Relaxed surfaces of InTaNb6 (R-3m)

Miller indices refer to the conventional cell with roughly a = 9.4 Å, c = 5.7 Å. A slab's termination, or an adsorbate's site, needn't be the most stable one. Unless it was free, the lattice is the bulk crystal's, which may come from another functional.

A (11-20) slab (3 In, 18 Nb and 3 Ta atoms), relaxed in r2SCAN with the first 8 atoms held:
24
Lattice="5.7437 0 0 -1.9146 5.4348 0 0 0 26.6667" pbc="T T F"
Nb 0 0 12.157
Nb 2.872 0 12.157
Ta -0.957 2.717 12.157
In 1.915 2.717 12.157
Nb 0.957 1.359 14.51
Nb 3.829 1.359 14.51
Nb 0 4.076 14.51
Nb 2.872 4.076 14.51
In 0 0 7.052
Nb 1.915 2.717 7.492
Nb -0.957 2.717 7.741
Ta 2.872 0 7.758
Nb 0.94 1.335 9.743
Nb 2.889 4.1 9.743
Nb 3.803 1.381 9.867
Nb 0.027 4.054 9.867
In 0 0 16.887
Ta 2.872 0 16.85
Nb -0.957 2.717 16.855
Nb 1.915 2.717 16.865
Nb 3.859 1.344 19.096
Nb 1.061 1.477 19.143
Nb 2.768 3.958 19.143
Nb -0.029 4.091 19.096

A (10-11) slab (3 In, 18 Nb and 3 Ta atoms), relaxed in r2SCAN with the first 8 atoms held:
24
Lattice="5.7622 0 0 -1.9269 5.4304 0 0 0 26.6383" pbc="T T F"
Ta 0.954 1.351 12.145
Nb 3.835 1.351 12.145
Nb -0.009 4.066 12.145
Nb 2.872 4.066 12.145
In 1.908 2.702 14.493
Nb 4.79 2.702 14.493
Nb 0.945 5.417 14.493
Nb 3.826 5.417 14.493
Nb 1.059 1.5 7.491
Ta 2.77 3.923 7.549
Nb 3.864 1.323 7.569
Nb -0.046 4.084 7.569
In 0.004 0.006 9.766
Nb 1.907 2.7 9.803
Nb 4.791 2.709 9.813
Nb 0.951 5.421 9.813
Nb 3.8 1.349 16.777
Nb 0.001 4.032 16.777
Nb 0.924 1.309 16.893
Ta 2.879 4.076 16.912
Nb 4.753 2.707 18.885
Nb 0.962 5.385 18.885
Nb 1.882 2.664 19.132
In 0 0 19.567

A (02-21) slab (4 In, 24 Nb and 4 Ta atoms), relaxed in r2SCAN with the first 16 atoms held:
32
Lattice="6.6482 0 0 0.016 6.6482 0 0 0 26.5344" pbc="T T F"
Nb 1.662 1.666 10.774
Nb 4.986 1.666 10.774
Ta 1.67 4.99 10.774
Nb 4.994 4.99 10.774
Nb 3.316 0.008 12.436
Nb 6.64 0.008 12.436
In 3.324 3.332 12.436
Nb 6.648 3.332 12.436
Nb 1.654 1.674 14.098
Ta 4.978 1.674 14.098
Nb 1.662 4.998 14.098
Nb 4.986 4.998 14.098
Nb 3.308 0.016 15.76
In 6.632 0.016 15.76
Nb 3.316 3.34 15.76
Nb 6.64 3.34 15.76
Nb 1.906 1.907 7.563
Ta 4.779 1.874 7.605
Nb 4.753 4.747 7.563
Nb 1.904 4.756 7.583
In 0.02 6.645 8.904
Nb 3.321 0.001 9.074
Nb 6.655 3.327 9.074
Nb 3.332 3.324 9.297
Nb 1.659 1.704 17.44
Nb 4.95 1.702 17.429
Ta 1.681 4.979 17.425
Nb 4.956 4.993 17.44
Nb 6.612 0.036 18.759
Nb 3.294 0.026 18.908
Nb 6.631 3.354 18.908
In 3.306 3.35 19.257

A (12-32) slab (5 In, 30 Nb and 5 Ta atoms), relaxed in r2SCAN with the first 12 atoms held:
40
Lattice="6.6482 0 0 3.3081 10.5194 0 0 0 25.4041" pbc="T T F"
Nb 1.646 4.202 11.652
Nb 4.97 4.202 11.652
Nb 3.3 9.461 11.652
Nb 6.624 9.461 11.652
In 3.308 2.096 12.702
Nb 6.632 2.096 12.702
Nb 4.962 7.355 12.702
Ta 8.286 7.355 12.702
Nb 3.3 5.25 13.752
Nb 6.624 5.25 13.752
Nb 4.954 10.509 13.752
Nb 8.278 10.509 13.752
Nb 1.84 2.312 7.772
Nb 4.791 2.37 7.752
In 6.622 0.029 8.086
Nb 3.334 0.086 8.501
Nb 1.933 5.078 8.56
Ta 4.726 5.099 8.594
Nb 6.637 3.222 9.565
Nb 4.922 8.591 9.626
Nb 8.337 8.577 9.648
Nb 3.316 3.11 9.766
Ta 1.588 1.003 10.535
Nb 5.033 1.009 10.543
In 6.638 6.331 10.46
Nb 3.309 6.315 10.587
In 3.287 8.418 14.8
Nb 6.623 8.406 14.787
Nb 1.581 3.122 14.862
Ta 5.031 3.12 14.855
Nb 3.31 1.006 15.753
Nb 4.965 6.29 15.826
Nb 8.266 6.291 15.814
Nb 6.627 0.954 15.874
Nb 3.28 4.223 16.711
Ta 5.054 9.444 16.833
Nb 8.176 9.44 16.876
In 6.617 4.167 17.06
Nb 3.292 7.493 17.575
Nb 6.613 7.391 17.722

A (32-51) slab (6 In, 36 Nb and 6 Ta atoms), relaxed in r2SCAN with the first 16 atoms held:
48
Lattice="5.7622 0 0 1.89 14.338 0 0 0 24.6809" pbc="T T F"
Ta 0.954 2.559 11.007
Nb 3.835 2.559 11.007
Nb 1.899 9.728 11.007
Nb 4.78 9.728 11.007
In 1.908 5.117 11.896
Nb 4.79 5.117 11.896
Nb 2.853 12.286 11.896
Nb 5.735 12.286 11.896
Nb 1.918 0.507 12.785
Nb 4.799 0.507 12.785
Ta 2.863 7.676 12.785
Nb 5.744 7.676 12.785
Nb 2.872 3.065 13.674
Nb 5.753 3.065 13.674
In 3.817 10.234 13.674
Nb 6.698 10.234 13.674
Nb 3.024 13.73 7.638
Nb 1.717 6.714 7.727
Ta 4.473 6.563 7.788
Nb 5.913 13.903 7.756
In 5.677 9.287 8.029
Nb 1.874 1.887 8.37
Nb 4.745 2.077 8.386
Nb 2.799 9.082 8.498
Nb 2.903 4.499 9.167
Nb 5.717 4.541 9.221
Nb 3.934 11.71 9.166
Ta 6.845 11.712 9.266
Nb 4.777 14.324 10.144
In 5.758 0.018 10.156
Nb 3.735 7.104 10.211
Nb 6.612 7.205 10.151
Nb 3.83 5.652 14.432
Nb 1.91 12.737 14.493
Ta 4.788 12.834 14.521
Nb 0.972 5.679 14.599
Nb 0.875 1.022 15.35
Nb 4.807 8.164 15.483
Nb 1.95 8.252 15.465
In 3.723 1.096 15.746
Ta 4.803 3.76 16.094
Nb 1.943 3.656 16.291
Nb 5.769 10.75 16.274
Nb 2.86 10.809 16.379
Nb 3.049 6.094 16.843
Nb 6.797 13.037 16.941
Nb 3.789 13.14 17.007
In 5.965 6.167 17.421

A (24-61) slab (7 In, 42 Nb and 7 Ta atoms), relaxed in r2SCAN with the first 24 atoms held:
56
Lattice="6.6482 0 0 0.0479 14.8516 0 0 0 24.5721" pbc="T T F"
Nb 1.67 2.227 10.426
Ta 4.994 2.227 10.426
Nb 1.694 9.652 10.426
Nb 5.018 9.652 10.426
In 0 0 11.17
Nb 3.324 0 11.17
Nb 0.024 7.426 11.17
Nb 3.348 7.426 11.17
Nb 1.678 5.199 11.914
Nb 5.002 5.199 11.914
Ta 1.702 12.625 11.914
Nb 5.026 12.625 11.914
Nb 3.332 2.972 12.658
Nb 6.656 2.972 12.658
In 3.356 10.398 12.658
Nb 6.68 10.398 12.658
Nb 1.662 0.746 13.402
Nb 4.986 0.746 13.402
Nb 1.686 8.172 13.402
Ta 5.01 8.172 13.402
Nb 3.34 5.945 14.146
In 6.664 5.945 14.146
Nb 3.364 13.371 14.146
Nb 6.688 13.371 14.146
Nb 1.462 3.529 7.648
Nb 5.197 3.469 7.668
Nb 1.852 11.325 7.815
In 0.056 8.979 7.861
Ta 4.904 11.275 7.857
Nb 0.017 1.437 8.242
Nb 3.32 1.562 8.22
Nb 3.337 9.029 8.245
Nb 1.83 14.161 8.948
Nb 4.918 14.158 8.939
Ta 1.646 6.833 9.076
Nb 5.043 6.847 9.054
In 3.341 4.522 9.611
Nb 0.016 4.438 9.69
Nb 0.052 11.957 9.702
Nb 3.366 11.921 9.832
Ta 1.681 3.692 14.848
Nb 4.974 3.71 14.865
Nb 1.637 11.103 14.888
Nb 5.04 11.108 14.916
Nb 0.021 1.418 15.63
Nb 6.674 8.75 15.595
Nb 3.346 8.867 15.587
In 3.329 1.491 15.906
Nb 1.725 13.943 16.245
Ta 5.025 13.954 16.186
Nb 1.758 6.64 16.349
Nb 4.915 6.662 16.335
Nb 6.633 4.617 16.766
Nb 3.314 11.823 16.835
Nb 3.311 4.531 16.894
In 6.674 11.749 17.217

A (31-42) slab (6 In, 36 Nb and 6 Ta atoms), relaxed in r2SCAN with the first 16 atoms held:
48
Lattice="5.7622 0 0 -1.9453 14.3528 0 0 0 24.6708" pbc="T T F"
In 1.908 4.09 11.003
Nb 4.79 4.09 11.003
Ta 0.936 11.266 11.003
Nb 3.817 11.266 11.003
Nb -0.009 1.524 11.891
Nb 2.872 1.524 11.891
Nb -0.982 8.7 11.891
Nb 1.899 8.7 11.891
Nb -0.018 6.134 12.78
Ta 2.863 6.134 12.78
Nb -0.991 13.311 12.78
In 1.89 13.311 12.78
Nb 0.945 3.568 13.668
Nb 3.826 3.568 13.668
Nb -0.028 10.745 13.668
Nb 2.853 10.745 13.668
In 5.533 0.089 7.269
Nb 1.883 7.006 7.673
Ta 4.667 6.921 7.771
Nb 0.742 14.345 7.845
Nb 2.864 4.674 8.285
Nb -0.028 4.6 8.397
Nb 1.873 11.882 8.395
Nb -0.98 11.974 8.578
In 0.093 9.304 8.945
Ta 0.924 2.012 9.216
Nb 3.782 2.118 9.218
Nb 2.936 9.232 9.334
Nb 2.828 13.881 10.078
Nb 3.79 6.593 10.191
Nb 0.919 6.684 10.164
Nb -0.034 13.864 10.249
Nb 1.983 0.942 14.483
Ta 4.871 1.037 14.531
Nb 0.929 8.162 14.518
In 3.816 8.194 14.523
Nb 4.658 5.547 15.389
Nb 3.845 12.738 15.448
Nb 1.803 5.559 15.502
Nb 0.882 12.685 15.507
Nb 2.952 2.903 16.165
Nb 1.94 10.09 16.323
Ta -0.926 10.268 16.259
In 0.078 3.085 16.613
Nb -0.18 7.736 16.91
Nb 1.281 0.349 16.953
Nb 3.953 0.535 16.956
Nb 2.651 7.637 17.048

A (12-32) slab (5 In, 30 Nb and 5 Ta atoms), relaxed in r2SCAN with the first 16 atoms held:
40
Lattice="6.6482 0 0 3.3081 10.5194 0 0 0 24.3537" pbc="T T F"
In 3.308 2.096 10.601
Nb 6.632 2.096 10.601
Nb 4.962 7.355 10.601
Ta 8.286 7.355 10.601
Nb 3.3 5.25 11.652
Nb 6.624 5.25 11.652
Nb 4.954 10.509 11.652
Nb 8.278 10.509 11.652
Nb 1.638 3.144 12.702
Ta 4.962 3.144 12.702
In 3.292 8.403 12.702
Nb 6.616 8.403 12.702
Nb 3.3 1.038 13.752
Nb 6.624 1.038 13.752
Nb 4.954 6.297 13.752
Nb 8.278 6.297 13.752
Nb 6.645 3.205 7.644
Nb 3.31 3.128 7.805
Nb 4.853 8.635 7.788
Nb 8.41 8.576 7.823
In 6.614 6.3 8.197
Ta 1.556 1.084 8.518
Nb 5.069 1.105 8.485
Nb 3.323 6.421 8.5
Nb 6.622 9.542 9.549
Nb 1.614 4.219 9.553
Nb 5.007 4.212 9.564
Nb 3.302 9.498 9.675
Nb 3.308 4.194 14.818
Nb 8.199 9.442 14.816
Ta 5.019 9.455 14.811
In 6.606 4.15 14.87
Nb 1.588 1.896 15.808
Nb 4.988 1.91 15.795
Nb 3.303 7.375 15.771
Nb 6.593 7.195 15.87
Ta 1.836 5.352 16.671
Nb 4.745 5.361 16.733
Nb 9.898 10.398 16.664
In 6.603 10.388 17.046

A (32-51) slab (6 In, 36 Nb and 6 Ta atoms), relaxed in r2SCAN with the first 20 atoms held:
48
Lattice="5.7622 0 0 1.89 14.338 0 0 0 25.57" pbc="T T F"
Nb 2.872 3.065 11.007
Nb 5.753 3.065 11.007
In 3.817 10.234 11.007
Nb 6.698 10.234 11.007
Nb 0.945 5.624 11.896
Nb 3.826 5.624 11.896
Nb 1.89 12.793 11.896
Ta 4.771 12.793 11.896
Nb 0.954 1.014 12.785
In 3.835 1.014 12.785
Nb 1.899 8.183 12.785
Nb 4.78 8.183 12.785
Nb 1.908 3.572 13.674
Ta 4.79 3.572 13.674
Nb 2.853 10.741 13.674
Nb 5.735 10.741 13.674
Nb 2.863 6.131 14.563
In 5.744 6.131 14.563
Nb 3.808 13.3 14.563
Nb 6.689 13.3 14.563
In 7.493 14.289 7.293
Nb 2.759 0.091 7.797
Nb 3.79 2.49 8.418
Nb 4.862 9.585 8.462
Ta 0.934 2.414 8.598
Nb 2.075 9.697 8.619
In 1.881 5.167 8.94
Nb 5.774 12.209 9.19
Nb 2.939 12.296 9.177
Nb 4.77 4.935 9.379
Nb 5.848 7.626 10.048
Nb 4.761 0.421 10.088
Ta 3.016 7.61 10.141
Nb 1.91 0.46 10.219
Nb 5.735 1.575 15.437
Nb 3.834 8.638 15.382
Ta 6.709 8.734 15.415
Nb 2.776 1.609 15.494
Nb 1.099 4.035 16.303
Nb 3.935 4.214 16.291
Nb 4.7 11.196 16.252
In 1.797 11.35 16.628
Nb 5.754 13.83 16.976
Ta 3.039 14.004 16.959
Nb 1.869 6.587 17.112
Nb 4.728 6.685 17.216
Nb 2.951 8.939 17.799
Nb 5.742 9.034 17.898

A (21-31) slab (4 In, 24 Nb and 4 Ta atoms), relaxed in r2SCAN with the first 16 atoms held:
32
Lattice="5.7622 0 0 -0.0184 9.3907 0 0 0 24.4032" pbc="T T F"
Ta 0.954 2.344 10.165
Nb 3.835 2.344 10.165
Nb 0.945 7.039 10.165
Nb 3.826 7.039 10.165
In 1.908 4.688 11.523
Nb 4.79 4.688 11.523
Nb 1.899 9.383 11.523
Nb 4.78 9.383 11.523
Nb 2.872 2.336 12.88
Nb 5.753 2.336 12.88
Ta 2.863 7.032 12.88
Nb 5.744 7.032 12.88
Nb 0.945 4.68 14.238
Nb 3.826 4.68 14.238
Nb 0.936 9.376 14.238
In 3.817 9.376 14.238
Nb 4.489 2.539 7.594
Nb 1.924 2.31 7.662
Ta 4.551 6.852 7.667
Nb 1.825 7.094 7.654
In 0.002 0.013 8.581
Nb -0.008 4.68 8.807
Nb 2.969 4.704 8.789
Nb 2.863 9.376 8.904
Nb 1.853 2.326 15.621
Ta 4.653 2.368 15.633
Nb 1.852 7.043 15.618
Nb 4.654 7 15.644
Nb 2.98 4.668 16.674
Nb 5.54 9.369 16.731
Nb 2.975 0.035 16.908
In 0.112 4.658 17.063

A (41-50) slab (6 In, 36 Nb and 6 Ta atoms), relaxed in r2SCAN with the first 16 atoms held:
48
Lattice="5.7437 0 0 -1.9146 14.3791 0 0 0 24.6842" pbc="T T F"
Nb 0.957 0.514 11.008
Nb 3.829 0.514 11.008
Nb 0 7.703 11.008
Nb 2.872 7.703 11.008
Nb 0 3.081 11.897
Nb 2.872 3.081 11.897
Ta -0.957 10.271 11.897
In 1.915 10.271 11.897
Nb 1.915 5.649 12.787
Nb 4.786 5.649 12.787
Nb 0.957 12.838 12.787
Nb 3.829 12.838 12.787
In 1.915 1.027 13.676
Ta 4.786 1.027 13.676
Nb 0.957 8.217 13.676
Nb 3.829 8.217 13.676
Nb 2.651 4.606 7.643
Nb -0.191 4.698 7.738
Nb -0.571 11.696 7.71
Nb 2.076 11.851 7.743
In 0.085 0.039 8.038
Nb 1.944 7.062 8.363
Nb -0.909 7.214 8.384
Ta 1.029 14.26 8.531
Nb 1.808 2.521 9.166
Nb 0.915 9.643 9.183
Nb 3.876 9.692 9.216
Nb 4.649 2.494 9.253
Nb 2.96 12.357 10.146
Ta 0.947 5.116 10.15
In 3.831 5.146 10.156
Nb 0.089 12.261 10.191
Nb -0.006 10.811 14.429
Nb 3.799 3.541 14.498
Nb 0.938 3.625 14.527
Nb 2.849 10.836 14.6
Ta 2.949 6.168 15.342
Nb -0.984 13.342 15.501
Nb 1.862 13.424 15.465
In 0.105 6.239 15.728
Nb -0.967 8.915 16.121
Nb -0.047 1.566 16.291
Nb 1.881 8.804 16.293
Nb 2.876 1.592 16.375
Ta 0.776 11.276 16.833
Nb 4.625 3.878 16.964
Nb 1.93 3.97 16.986
In 3.604 11.359 17.429
